Relaxed structures from a DFT study of gaseous HfCl3(NMe2); name: trichloro(dimethylamido)hafnium

They can include metastable forms and fragments. An ion may have rearranged or come apart. Learned potentials proposed many of the starting structures.

The cation of HfCl3(NMe2) (2 C, 3 Cl, 6 H, 1 Hf and 1 N atoms, charge +1, doublet), relaxed in ωB97X-D3(BJ):
13
pbc="F F F"
Hf 1.538 0.669 1.021
Cl 3.285 -0.014 -0.291
Cl 1.286 2.938 1.203
Cl 1.314 -0.502 2.976
C -1.228 0.807 -0.709
N -0.206 -0.024 -0.124
C -0.338 -1.448 -0.321
H -1.048 0.852 -1.802
H -2.224 0.356 -0.562
H -1.192 1.825 -0.302
H -1.169 -1.811 0.316
H 0.582 -1.979 -0.037
H -0.6 -1.67 -1.369

The anion of HfCl3(NMe2) (2 C, 3 Cl, 6 H, 1 Hf and 1 N atoms, charge -1, doublet), relaxed in ωB97X-D3(BJ):
13
pbc="F F F"
Hf 1.4 0.613 0.933
Cl 3.056 0.182 -0.819
Cl 2.356 2.69 1.782
Cl 0.655 -0.291 3.084
C -1.397 0.699 -0.752
N -0.25 0.091 -0.146
C -0.192 -1.344 -0.304
H -1.438 0.521 -1.849
H -2.352 0.317 -0.326
H -1.375 1.789 -0.592
H -1.055 -1.862 0.163
H 0.716 -1.751 0.193
H -0.124 -1.654 -1.368
